Relaxed structures from a DFT study of Mn at the coincidence interface of Ir(111) with Ti-terminated TiN(111)

They can include metastable forms and reference structures, such as a clean host or a free molecule. Learned potentials proposed many of the starting structures, and made any amorphous part.

A slab (Ir95MnN39Ti52, net moment 12.2 μB), relaxed in r2SCAN with the first 42 atoms held:
187
Lattice="10.8748 0 0 -5.4374 9.4178 0 0 0 33.45" pbc="T T F"
N 9.21 0.513 12.511
N 1.273 1.18 12.511
N 4.221 1.892 12.548
N 7.12 2.71 12.548
N -0.82 3.412 12.482
N 2.065 4.091 12.491
N 4.962 4.812 12.548
N -2.931 5.579 12.491
N -0.003 6.277 12.458
N 2.887 7.002 12.482
N 5.82 7.72 12.511
N -2.076 8.417 12.482
N 0.857 9.162 12.491
Ti 2.953 0.66 13.664
Ti 5.983 1.402 13.664
Ti 8.821 2.228 13.664
Ti 0.802 2.857 13.676
Ti 3.657 3.531 13.664
Ti 6.663 4.481 13.664
Ti -1.256 5.127 13.667
Ti 1.619 5.767 13.667
Ti 4.529 6.525 13.664
Ti -3.367 7.29 13.676
Ti -0.372 7.937 13.667
Ti 2.556 8.684 13.676
Ti 5.435 9.417 13.651
Ir -0.034 1.551 15.805
Ir -1.351 3.859 15.848
Ir -0.003 6.277 15.814
Ir 2.764 6.319 15.848
Ir 4.106 8.614 15.805
Ir -4.081 8.667 15.805
Ir -1.423 8.653 15.848
Ir 8.103 1.493 15.865
Ir 2.675 1.649 15.865
Ir 1.406 3.979 15.853
Ir -2.698 6.206 15.853
Ir 5.525 6.271 15.865
Ir 1.283 8.647 15.853
Ir 5.364 1.596 15.988
Ir 6.804 3.847 15.988
Ir 4.135 3.97 15.988
Ti 2.924 0.725 6.503
Ti 5.852 1.449 6.509
Ti 8.778 2.172 6.503
Ti 0.834 2.896 6.502
Ti 3.762 3.621 6.509
Ti 6.687 4.344 6.508
Ti -1.259 5.067 6.503
Ti 1.672 5.795 6.503
Ti 4.598 6.518 6.503
Ti -3.351 7.243 6.502
Ti -0.424 7.97 6.503
Ti 2.506 8.693 6.502
Ti 5.434 9.417 6.5
N 4.599 0.241 7.615
N 7.526 0.969 7.614
N -0.42 1.69 7.61
N 2.51 2.411 7.614
N 5.434 3.138 7.619
N 8.36 3.863 7.615
N 0.416 4.585 7.61
N 3.343 5.31 7.615
N 6.267 6.034 7.614
N -1.678 6.76 7.61
N 1.252 7.486 7.61
N 4.178 8.21 7.61
N -3.768 8.931 7.61
Ti 9.199 0.485 8.817
Ti 1.255 1.204 8.817
Ti 4.185 1.93 8.829
Ti 7.106 2.66 8.829
Ti -0.842 3.381 8.82
Ti 2.087 4.098 8.818
Ti 5.013 4.824 8.829
Ti -2.935 5.556 8.818
Ti -0.003 6.277 8.812
Ti 2.925 6.998 8.819
Ti 5.85 7.725 8.817
Ti -2.091 8.452 8.819
Ti 0.839 9.176 8.818
N 2.929 0.716 10.066
N 5.856 1.452 10.076
N 8.784 2.179 10.066
N 0.84 2.892 10.06
N 3.763 3.615 10.075
N 6.683 4.346 10.075
N -1.259 5.07 10.054
N 1.67 5.793 10.054
N 4.59 6.518 10.066
N -3.356 7.239 10.06
N -0.421 7.968 10.054
N 2.506 8.7 10.06
N 5.434 9.416 10.063
Ti 4.613 0.233 11.319
Ti 7.543 0.978 11.312
Ti -0.409 1.695 11.296
Ti 2.509 2.392 11.312
Ti 8.36 3.879 11.319
Ti 0.423 4.585 11.309
Ti 3.329 5.301 11.319
Ti 6.251 6.044 11.312
Ti -1.68 6.754 11.309
Ti 1.249 7.491 11.309
Ti 4.168 8.217 11.297
Ti -3.768 8.919 11.297
Ti 5.434 3.138 11.352
Ir 1.344 0.803 18.114
Ir 9.502 0.763 18.113
Ir 0.006 3.152 18.119
Ir -1.342 5.479 18.135
Ir 1.357 5.516 18.149
Ir 6.834 5.472 18.149
Ir -2.714 7.832 18.117
Ir -0.025 7.837 18.136
Ir 2.699 7.847 18.118
Ir 5.457 7.848 18.114
Ir 4.033 0.783 18.153
Ir 6.756 0.759 18.15
Ir 5.435 3.137 18.192
Ir 8.175 3.102 18.154
Ir 2.712 3.183 18.151
Ir 4.094 5.53 18.156
Ir 8.152 0.002 20.34
Ir -1.352 2.339 20.343
Ir 1.359 2.352 20.34
Ir -1.371 7.055 20.342
Ir 4.081 7.079 20.342
Ir 6.795 7.06 20.341
Ir -2.738 9.412 20.343
Ir 5.435 9.416 20.332
Ir 6.796 2.344 20.369
Ir 4.069 2.354 20.362
Ir 0.004 4.702 20.353
Ir 2.727 4.723 20.362
Ir 5.445 4.713 20.361
Ir 8.164 4.691 20.351
Ir 1.354 7.076 20.353
Ir -0.022 9.415 20.351
Ir -0.004 1.566 22.576
Ir 2.716 1.566 22.578
Ir 5.437 1.567 22.583
Ir 8.155 1.567 22.582
Ir -1.353 3.924 22.558
Ir 1.356 3.918 22.573
Ir 4.067 3.928 22.566
Ir 6.797 3.92 22.582
Ir -2.722 6.274 22.569
Ir -0.006 6.279 22.567
Ir 2.72 6.282 22.574
Ir 5.436 6.279 22.577
Ir -4.083 8.632 22.577
Ir -1.363 8.632 22.57
Ir 1.358 8.625 22.558
Ir 4.076 8.635 22.576
Ir 1.357 0.783 24.782
Ir 4.091 0.79 24.788
Ir 6.795 0.802 24.809
Ir 9.501 0.791 24.792
Ir -0.006 3.143 24.772
Ir 2.722 3.144 24.771
Ir 5.452 3.128 24.81
Ir 8.14 3.127 24.808
Ir -1.357 5.482 24.769
Ir 1.357 5.494 24.782
Ir 4.074 5.486 24.773
Ir 6.797 5.474 24.787
Ir -2.719 7.843 24.778
Ir 0.004 7.848 24.769
Ir 5.434 7.848 24.783
Ir 2.706 7.851 24.772
Ir -1.322 2.34 26.949
Ir 4.038 2.339 26.949
Ir -2.713 4.744 26.948
Ir -0.014 4.698 26.946
Ir 2.732 4.701 26.947
Ir 5.428 4.748 26.947
Ir 1.358 7.079 26.946
Ir -0.032 9.391 26.946
Ir 2.747 9.391 26.95
Ir 2.723 0.001 26.953
Ir 10.87 0 26.956
Ir 1.36 2.354 26.955
Ir -1.36 7.059 26.951
Ir 4.073 7.062 26.954
Ir 6.794 7.055 26.953
Mn 6.794 2.353 27.19

A slab (Ir96MnN39Ti52, net moment 11.1 μB), relaxed in r2SCAN with the first 42 atoms held:
188
Lattice="10.8748 0 0 -5.4374 9.4178 0 0 0 33.45" pbc="T T F"
N 9.21 0.513 12.511
N 1.273 1.18 12.511
N 4.221 1.892 12.548
N 7.12 2.71 12.548
N -0.82 3.412 12.482
N 2.065 4.091 12.491
N 4.962 4.812 12.548
N -2.931 5.579 12.491
N -0.003 6.277 12.458
N 2.887 7.002 12.482
N 5.82 7.72 12.511
N -2.076 8.417 12.482
N 0.857 9.162 12.491
Ti 2.953 0.66 13.664
Ti 5.983 1.402 13.664
Ti 8.821 2.228 13.664
Ti 0.802 2.857 13.676
Ti 3.657 3.531 13.664
Ti 6.663 4.481 13.664
Ti -1.256 5.127 13.667
Ti 1.619 5.767 13.667
Ti 4.529 6.525 13.664
Ti -3.367 7.29 13.676
Ti -0.372 7.937 13.667
Ti 2.556 8.684 13.676
Ti 5.435 9.417 13.651
Ir -0.034 1.551 15.805
Ir -1.351 3.859 15.848
Ir -0.003 6.277 15.814
Ir 2.764 6.319 15.848
Ir 4.106 8.614 15.805
Ir -4.081 8.667 15.805
Ir -1.423 8.653 15.848
Ir 8.103 1.493 15.865
Ir 2.675 1.649 15.865
Ir 1.406 3.979 15.853
Ir -2.698 6.206 15.853
Ir 5.525 6.271 15.865
Ir 1.283 8.647 15.853
Ir 5.364 1.596 15.988
Ir 6.804 3.847 15.988
Ir 4.135 3.97 15.988
Mn -0.016 6.272 4.385
Ti 2.928 0.716 6.497
Ti 5.85 1.436 6.503
Ti 8.784 2.178 6.497
Ti 0.825 2.922 6.491
Ti 3.752 3.628 6.503
Ti 6.7 4.349 6.503
Ti -1.248 5.074 6.535
Ti 1.659 5.801 6.532
Ti 4.589 6.519 6.497
Ti -3.324 7.236 6.49
Ti -0.423 7.956 6.533
Ti 2.488 8.673 6.491
Ti 5.433 9.416 6.482
N 4.595 0.249 7.618
N 7.531 0.966 7.602
N -0.416 1.69 7.598
N 2.505 2.408 7.602
N 5.434 3.138 7.605
N 8.355 3.854 7.619
N 0.417 4.584 7.631
N 3.352 5.309 7.618
N 6.267 6.039 7.602
N -1.68 6.759 7.632
N 1.253 7.487 7.631
N 4.176 8.213 7.598
N -3.77 8.928 7.597
Ti 9.2 0.483 8.806
Ti 1.253 1.204 8.806
Ti 4.183 1.929 8.824
Ti 7.106 2.658 8.824
Ti -0.847 3.375 8.825
Ti 2.093 4.097 8.824
Ti 5.013 4.825 8.824
Ti -2.94 5.552 8.824
Ti -0.003 6.277 8.84
Ti 2.932 6.997 8.825
Ti 5.85 7.726 8.806
Ti -2.094 8.459 8.825
Ti 0.837 9.183 8.824
N 2.927 0.72 10.065
N 5.856 1.454 10.075
N 8.782 2.175 10.065
N 0.84 2.891 10.058
N 3.766 3.614 10.075
N 6.681 4.344 10.075
N -1.262 5.066 10.061
N 1.675 5.793 10.061
N 4.594 6.519 10.064
N -3.358 7.24 10.058
N -0.423 7.972 10.061
N 2.508 8.701 10.058
N 5.434 9.416 10.057
Ti 4.613 0.233 11.318
Ti 7.545 0.977 11.309
Ti -0.408 1.694 11.294
Ti 2.508 2.39 11.309
Ti 5.434 3.138 11.348
Ti 8.36 3.879 11.318
Ti 0.423 4.584 11.312
Ti 3.329 5.301 11.318
Ti 6.25 6.045 11.309
Ti -1.682 6.754 11.312
Ti 1.25 7.492 11.312
Ti 4.168 8.218 11.294
Ti -3.769 8.919 11.294
Ir 1.344 0.803 18.115
Ir 9.502 0.763 18.115
Ir 0.006 3.152 18.119
Ir -1.342 5.479 18.135
Ir 1.357 5.517 18.135
Ir -2.714 7.833 18.119
Ir -0.025 7.837 18.136
Ir 2.699 7.848 18.119
Ir 5.457 7.848 18.115
Ir 4.033 0.783 18.155
Ir 6.756 0.759 18.152
Ir 5.434 3.138 18.193
Ir 8.176 3.102 18.156
Ir 2.713 3.184 18.151
Ir 4.094 5.53 18.155
Ir 6.834 5.472 18.151
Ir 8.152 0 20.343
Ir -1.349 2.341 20.345
Ir 1.36 2.354 20.343
Ir 0.008 4.705 20.344
Ir -1.369 7.055 20.344
Ir 1.355 7.072 20.345
Ir 4.08 7.079 20.345
Ir 6.795 7.06 20.343
Ir -2.737 9.412 20.345
Ir 5.435 9.417 20.334
Ir 6.797 2.344 20.364
Ir 4.068 2.356 20.364
Ir -2.708 4.693 20.354
Ir 2.723 4.726 20.354
Ir 5.443 4.714 20.364
Ir -0.021 9.413 20.354
Ir -0.001 1.566 22.577
Ir 2.713 1.566 22.578
Ir 5.435 1.566 22.578
Ir 8.159 1.566 22.578
Ir -1.358 3.921 22.57
Ir 1.357 3.922 22.57
Ir 4.074 3.925 22.578
Ir 6.797 3.923 22.578
Ir -2.721 6.278 22.57
Ir -0.002 6.277 22.564
Ir 2.717 6.281 22.571
Ir 5.435 6.282 22.578
Ir -4.083 8.632 22.577
Ir -1.364 8.631 22.571
Ir 1.358 8.632 22.57
Ir 4.078 8.634 22.577
Ir 1.357 0.783 24.786
Ir 4.075 0.782 24.783
Ir 6.795 0.783 24.783
Ir 9.515 0.783 24.787
Ir 0.001 3.138 24.782
Ir 2.717 3.139 24.782
Ir 5.436 3.138 24.784
Ir 8.157 3.137 24.783
Ir -1.359 5.491 24.779
Ir 1.358 5.495 24.779
Ir 4.076 5.495 24.783
Ir 6.796 5.493 24.782
Ir -2.721 7.845 24.782
Ir -0.004 7.846 24.779
Ir 2.716 7.849 24.783
Ir 5.435 7.848 24.787
Ir 8.154 0.001 26.956
Ir -1.359 2.354 26.956
Ir 1.361 2.353 26.956
Ir 4.077 2.353 26.954
Ir 6.796 2.354 26.954
Ir 0.001 4.707 26.952
Ir 2.719 4.708 26.953
Ir 5.436 4.707 26.954
Ir 8.156 4.706 26.953
Ir -1.361 7.06 26.952
Ir 1.358 7.063 26.952
Ir 4.076 7.063 26.955
Ir 6.795 7.06 26.955
Ir -2.72 9.415 26.956
Ir -0.002 9.417 26.953
Ir 5.437 9.417 26.958

A slab (Ir96MnN39Ti52, net moment 11.1 μB), relaxed in r2SCAN with the first 42 atoms held:
188
Lattice="10.8748 0 0 -5.4374 9.4178 0 0 0 33.45" pbc="T T F"
N 9.21 0.513 12.511
N 1.273 1.18 12.511
N 4.221 1.892 12.548
N 7.12 2.71 12.548
N -0.82 3.412 12.482
N 2.065 4.091 12.491
N 4.962 4.812 12.548
N -2.931 5.579 12.491
N -0.003 6.277 12.458
N 2.887 7.002 12.482
N 5.82 7.72 12.511
N -2.076 8.417 12.482
N 0.857 9.162 12.491
Ti 2.953 0.66 13.664
Ti 5.983 1.402 13.664
Ti 8.821 2.228 13.664
Ti 0.802 2.857 13.676
Ti 3.657 3.531 13.664
Ti 6.663 4.481 13.664
Ti -1.256 5.127 13.667
Ti 1.619 5.767 13.667
Ti 4.529 6.525 13.664
Ti -3.367 7.29 13.676
Ti -0.372 7.937 13.667
Ti 2.556 8.684 13.676
Ti 5.435 9.417 13.651
Ir -0.034 1.551 15.805
Ir -1.351 3.859 15.848
Ir -0.003 6.277 15.814
Ir 2.764 6.319 15.848
Ir 4.106 8.614 15.805
Ir -4.081 8.667 15.805
Ir -1.423 8.653 15.848
Ir 8.103 1.493 15.865
Ir 2.675 1.649 15.865
Ir 1.406 3.979 15.853
Ir -2.698 6.206 15.853
Ir 5.525 6.271 15.865
Ir 1.283 8.647 15.853
Ir 5.364 1.596 15.988
Ir 6.804 3.847 15.988
Ir 4.135 3.97 15.988
Mn 0.826 9.185 4.387
Ti 2.952 0.717 6.492
Ti 5.852 1.437 6.54
Ti 8.759 2.152 6.492
Ti 0.834 2.897 6.485
Ti 3.765 3.613 6.502
Ti 6.685 4.331 6.503
Ti -1.253 5.075 6.497
Ti 1.664 5.821 6.492
Ti 4.588 6.526 6.497
Ti -3.338 7.248 6.496
Ti -0.413 7.977 6.534
Ti 2.495 8.699 6.532
Ti 5.424 9.417 6.493
N 4.598 0.241 7.636
N 7.526 0.969 7.636
N -0.421 1.693 7.597
N 2.508 2.408 7.602
N 5.429 3.147 7.622
N 8.366 3.861 7.603
N 0.42 4.585 7.598
N 3.339 5.307 7.603
N 6.268 6.034 7.601
N -1.683 6.752 7.614
N 1.253 7.485 7.631
N 4.187 8.21 7.613
N -3.768 8.937 7.597
Ti 9.207 0.484 8.822
Ti 1.255 1.205 8.806
Ti 4.182 1.937 8.835
Ti 7.104 2.666 8.835
Ti -0.842 3.38 8.809
Ti 2.086 4.099 8.808
Ti 5.012 4.825 8.824
Ti -2.934 5.555 8.812
Ti -0.008 6.271 8.818
Ti 2.931 6.997 8.825
Ti 5.85 7.726 8.811
Ti -2.096 8.448 8.825
Ti 0.839 9.177 8.847
N 0.002 -0.001 10.061
N 2.928 0.717 10.064
N 5.854 1.456 10.082
N 8.785 2.18 10.064
N 0.84 2.892 10.053
N 3.761 3.619 10.074
N 6.682 4.349 10.075
N -1.261 5.066 10.053
N 1.67 5.792 10.053
N 4.592 6.517 10.065
N -3.358 7.237 10.059
N -0.424 7.964 10.061
N 2.511 8.7 10.066
Ti 4.612 0.234 11.321
Ti 7.545 0.978 11.315
Ti -0.409 1.696 11.294
Ti 2.508 2.391 11.309
Ti 8.362 3.878 11.315
Ti 0.424 4.585 11.307
Ti 3.329 5.3 11.315
Ti 6.251 6.044 11.308
Ti -1.681 6.754 11.309
Ti 1.249 7.49 11.312
Ti 4.168 8.216 11.296
Ti -3.769 8.921 11.293
Ti 5.435 3.137 11.351
Ir 1.344 0.803 18.115
Ir 9.502 0.763 18.116
Ir 0.006 3.152 18.119
Ir -1.343 5.479 18.135
Ir 1.357 5.517 18.135
Ir -2.714 7.833 18.119
Ir -0.025 7.837 18.136
Ir 2.699 7.848 18.119
Ir 5.457 7.848 18.115
Ir 4.033 0.782 18.155
Ir 6.756 0.759 18.152
Ir 5.434 3.138 18.193
Ir 8.176 3.102 18.156
Ir 2.713 3.184 18.151
Ir 4.094 5.53 18.155
Ir 6.833 5.472 18.151
Ir 8.152 0 20.343
Ir -1.349 2.341 20.345
Ir 1.36 2.354 20.343
Ir 0.008 4.705 20.345
Ir -1.369 7.055 20.344
Ir 1.354 7.072 20.345
Ir 4.08 7.079 20.345
Ir 6.795 7.06 20.343
Ir -2.737 9.412 20.345
Ir 5.435 9.416 20.334
Ir 6.797 2.344 20.364
Ir 4.067 2.356 20.364
Ir -2.708 4.693 20.354
Ir 2.723 4.726 20.354
Ir 5.442 4.714 20.364
Ir -0.021 9.413 20.354
Ir -0.001 1.566 22.577
Ir 2.713 1.565 22.578
Ir 5.435 1.566 22.578
Ir 8.158 1.566 22.578
Ir -1.359 3.921 22.571
Ir 1.357 3.922 22.57
Ir 4.074 3.924 22.578
Ir 6.797 3.923 22.578
Ir -2.721 6.278 22.57
Ir -0.002 6.277 22.564
Ir 2.717 6.28 22.571
Ir 5.435 6.282 22.578
Ir -4.083 8.632 22.577
Ir -1.365 8.63 22.571
Ir 1.358 8.632 22.57
Ir 4.077 8.634 22.577
Ir 1.357 0.782 24.786
Ir 4.075 0.782 24.783
Ir 6.795 0.782 24.783
Ir 9.515 0.783 24.787
Ir 0 3.138 24.782
Ir 2.716 3.139 24.782
Ir 5.436 3.138 24.784
Ir 8.157 3.137 24.783
Ir -1.359 5.491 24.779
Ir 1.357 5.494 24.779
Ir 4.076 5.495 24.783
Ir 6.796 5.493 24.782
Ir -2.721 7.845 24.782
Ir -0.004 7.846 24.779
Ir 2.715 7.848 24.783
Ir 5.435 7.848 24.787
Ir 8.154 0.001 26.956
Ir -1.359 2.353 26.955
Ir 1.361 2.352 26.956
Ir 4.077 2.352 26.954
Ir 6.795 2.353 26.954
Ir 0.001 4.707 26.952
Ir 2.719 4.708 26.953
Ir 5.436 4.707 26.954
Ir 8.156 4.706 26.953
Ir -1.361 7.06 26.952
Ir 1.358 7.063 26.952
Ir 4.076 7.063 26.956
Ir 6.794 7.06 26.956
Ir -2.72 9.415 26.956
Ir -0.002 9.416 26.953
Ir 5.436 9.416 26.958

A slab (Ir96MnN39Ti52, net moment 2 μB), relaxed in r2SCAN with the first 42 atoms held:
188
Lattice="10.8748 0 0 -5.4374 9.4178 0 0 0 33.45" pbc="T T F"
N 9.21 0.513 12.511
N 1.273 1.18 12.511
N 4.221 1.892 12.548
N 7.12 2.71 12.548
N -0.82 3.412 12.482
N 2.065 4.091 12.491
N 4.962 4.812 12.548
N -2.931 5.579 12.491
N -0.003 6.277 12.458
N 2.887 7.002 12.482
N 5.82 7.72 12.511
N -2.076 8.417 12.482
N 0.857 9.162 12.491
Ti 2.953 0.66 13.664
Ti 5.983 1.402 13.664
Ti 8.821 2.228 13.664
Ti 0.802 2.857 13.676
Ti 3.657 3.531 13.664
Ti 6.663 4.481 13.664
Ti -1.256 5.127 13.667
Ti 1.619 5.767 13.667
Ti 4.529 6.525 13.664
Ti -3.367 7.29 13.676
Ti -0.372 7.937 13.667
Ti 2.556 8.684 13.676
Ti 5.435 9.417 13.651
Ir -0.034 1.551 15.805
Ir -1.351 3.859 15.848
Ir -0.003 6.277 15.814
Ir 2.764 6.319 15.848
Ir 4.106 8.614 15.805
Ir -4.081 8.667 15.805
Ir -1.423 8.653 15.848
Ir 8.103 1.493 15.865
Ir 2.675 1.649 15.865
Ir 1.406 3.979 15.853
Ir -2.698 6.206 15.853
Ir 5.525 6.271 15.865
Ir 1.283 8.647 15.853
Ir 5.364 1.596 15.988
Ir 6.804 3.847 15.988
Ir 4.135 3.97 15.988
Mn 0.834 9.19 4.396
Ti 10.868 0.002 6.491
Ti 2.949 0.719 6.488
Ti 5.855 1.434 6.536
Ti 8.76 2.153 6.488
Ti 0.834 2.896 6.493
Ti 3.761 3.616 6.5
Ti 6.687 4.338 6.501
Ti -1.253 5.069 6.494
Ti 1.665 5.818 6.488
Ti 4.593 6.521 6.495
Ti -3.345 7.247 6.494
Ti -0.411 7.981 6.529
Ti 2.491 8.699 6.529
N 4.596 0.242 7.639
N 7.528 0.971 7.639
N -0.421 1.693 7.598
N 2.508 2.408 7.603
N 5.43 3.149 7.618
N 8.364 3.861 7.603
N 0.42 4.585 7.599
N 3.34 5.308 7.603
N 6.268 6.034 7.604
N -1.685 6.751 7.609
N 1.253 7.483 7.634
N 4.189 8.209 7.609
N -3.767 8.936 7.598
Ti 9.207 0.485 8.821
Ti 1.256 1.204 8.808
Ti 4.181 1.936 8.833
Ti 7.105 2.665 8.834
Ti -0.843 3.379 8.811
Ti 2.086 4.1 8.809
Ti 5.012 4.826 8.823
Ti -2.935 5.555 8.812
Ti -0.006 6.271 8.815
Ti 2.93 6.996 8.824
Ti 5.851 7.725 8.811
Ti -2.096 8.45 8.824
Ti 0.839 9.177 8.85
N 2.928 0.717 10.064
N 5.855 1.457 10.081
N 8.785 2.18 10.064
N 0.84 2.892 10.054
N 3.761 3.619 10.073
N 6.682 4.348 10.074
N -1.261 5.067 10.051
N 1.67 5.791 10.052
N 4.592 6.518 10.064
N -3.357 7.237 10.058
N -0.424 7.964 10.059
N 2.511 8.699 10.065
N -5.436 9.416 10.06
Ti 4.612 0.234 11.322
Ti 7.545 0.979 11.315
Ti -0.408 1.696 11.295
Ti 2.508 2.391 11.31
Ti 8.362 3.879 11.316
Ti 0.424 4.584 11.307
Ti 3.329 5.3 11.316
Ti 6.251 6.044 11.308
Ti -1.68 6.754 11.309
Ti 1.249 7.49 11.312
Ti 4.168 8.217 11.296
Ti -3.769 8.921 11.294
Ti 5.434 3.137 11.352
Ir 1.344 0.803 18.115
Ir 9.502 0.763 18.116
Ir 0.006 3.153 18.119
Ir -1.343 5.479 18.135
Ir 1.357 5.517 18.135
Ir -2.714 7.833 18.119
Ir -0.025 7.837 18.136
Ir 2.699 7.848 18.119
Ir 5.457 7.848 18.115
Ir 4.033 0.783 18.156
Ir 6.756 0.759 18.152
Ir 5.434 3.138 18.193
Ir 8.176 3.102 18.156
Ir 2.713 3.184 18.151
Ir 4.094 5.53 18.156
Ir 6.833 5.472 18.151
Ir 8.152 0 20.343
Ir -1.349 2.342 20.345
Ir 1.36 2.354 20.343
Ir 0.008 4.705 20.345
Ir -1.369 7.055 20.344
Ir 1.354 7.072 20.345
Ir 4.08 7.079 20.346
Ir 6.795 7.06 20.343
Ir -2.737 9.412 20.345
Ir 5.435 9.417 20.334
Ir 6.796 2.344 20.364
Ir 4.067 2.356 20.364
Ir -2.708 4.693 20.354
Ir 2.723 4.726 20.354
Ir 5.442 4.714 20.364
Ir -0.022 9.413 20.354
Ir -0.001 1.566 22.577
Ir 2.712 1.566 22.578
Ir 5.434 1.566 22.578
Ir 8.158 1.566 22.578
Ir -1.359 3.921 22.571
Ir 1.357 3.922 22.57
Ir 4.074 3.925 22.578
Ir 6.797 3.923 22.578
Ir -2.721 6.278 22.571
Ir -0.003 6.277 22.565
Ir 2.717 6.28 22.571
Ir 5.435 6.282 22.578
Ir -4.083 8.632 22.577
Ir -1.365 8.63 22.571
Ir 1.358 8.632 22.57
Ir 4.077 8.634 22.577
Ir 1.357 0.782 24.787
Ir 4.075 0.782 24.783
Ir 6.795 0.782 24.783
Ir 9.515 0.783 24.787
Ir 0 3.138 24.783
Ir 2.716 3.139 24.783
Ir 5.435 3.138 24.784
Ir 8.156 3.137 24.783
Ir -1.359 5.491 24.78
Ir 1.357 5.494 24.78
Ir 4.076 5.495 24.784
Ir 6.796 5.493 24.783
Ir -2.722 7.845 24.783
Ir -0.004 7.846 24.78
Ir 2.715 7.848 24.783
Ir 5.435 7.848 24.787
Ir 8.154 0.001 26.956
Ir -1.359 2.353 26.956
Ir 1.36 2.352 26.956
Ir 4.077 2.352 26.955
Ir 6.795 2.353 26.954
Ir 0.001 4.707 26.953
Ir 2.718 4.708 26.954
Ir 5.436 4.707 26.955
Ir 8.155 4.706 26.954
Ir -1.361 7.06 26.952
Ir 1.357 7.063 26.952
Ir 4.076 7.063 26.956
Ir 6.794 7.06 26.956
Ir -2.72 9.415 26.956
Ir -0.003 9.416 26.953
Ir 5.436 9.416 26.958
